Relaxed structures: R-3m Sb2Te2Se(0001) on Fm-3m BaF2(111)

1 cell of Sb2Te2Se(0001) on 1 of BaF2(111), with [2-1-10] along [10-1]; the film is strained by +3.6% and +3.6% in the plane and −4.2% along its normal. The learned potential PET-MAD placed the film on the substrate, for up to three pairs of terminations. DFT then relaxed up to 6 Å on each side of the interface, with the rest of the substrate held and the rest of the film rigid, and the same atoms of each slab alone.

The interface (6 Ba, 12 F, 6 Sb, 3 Se and 6 Te atoms), relaxed in r2SCAN+rVV10:
33
Lattice="4.3524 0 0 -2.1762 3.7693 0 0 0 61.44" pbc="T T F"
F 2.177 3.768 6.641
Ba 2.173 1.251 7.466
F -0.001 2.509 8.374
F 2.177 1.258 10.11
Ba -0.005 2.512 11.02
F 0 0 11.921
F 0 2.513 13.698
Ba 0 0 14.586
F 2.176 1.256 15.475
F 0 0 17.252
Ba 2.176 1.256 18.14
F 0 2.513 19.028
F 2.176 1.256 20.805
Ba 0 2.512 21.707
F 0 0.001 22.619
F 0 2.517 24.347
Ba 0 0.004 25.261
F 2.177 1.26 26.062
Te -0.025 2.518 28.571
Sb 4.307 0.015 30.241
Se 2.149 1.262 31.958
Sb -0.041 2.525 33.681
Te 4.311 0.013 35.345
Te 2.135 1.27 38.325
Sb -0.041 2.526 39.992
Se 4.311 0.014 41.691
Sb 2.135 1.269 43.396
Te -0.041 2.526 45.061
Te 4.311 0.014 48.041
Sb 2.135 1.269 49.708
Se -0.04 2.534 51.425
Sb 4.312 0.014 53.153
Te 2.139 1.272 54.805

The strained slab of R-3m Sb2Te2Se(0001) alone (6 Sb, 3 Se and 6 Te atoms), relaxed in r2SCAN+rVV10:
15
Lattice="4.3524 0 0 -2.1762 3.7693 0 0 0 40.32" pbc="T T F"
Te -0.022 2.513 7.04
Sb 4.309 0.012 8.708
Se 2.155 1.256 10.424
Sb -0.036 2.519 12.146
Te 4.316 0.007 13.811
Te 2.14 1.264 16.791
Sb -0.036 2.519 18.457
Se 4.316 0.007 20.157
Sb 2.14 1.262 21.862
Te -0.036 2.519 23.526
Te 4.316 0.007 26.506
Sb 2.14 1.263 28.173
Se -0.035 2.527 29.89
Sb 4.317 0.008 31.618
Te 2.143 1.266 33.271
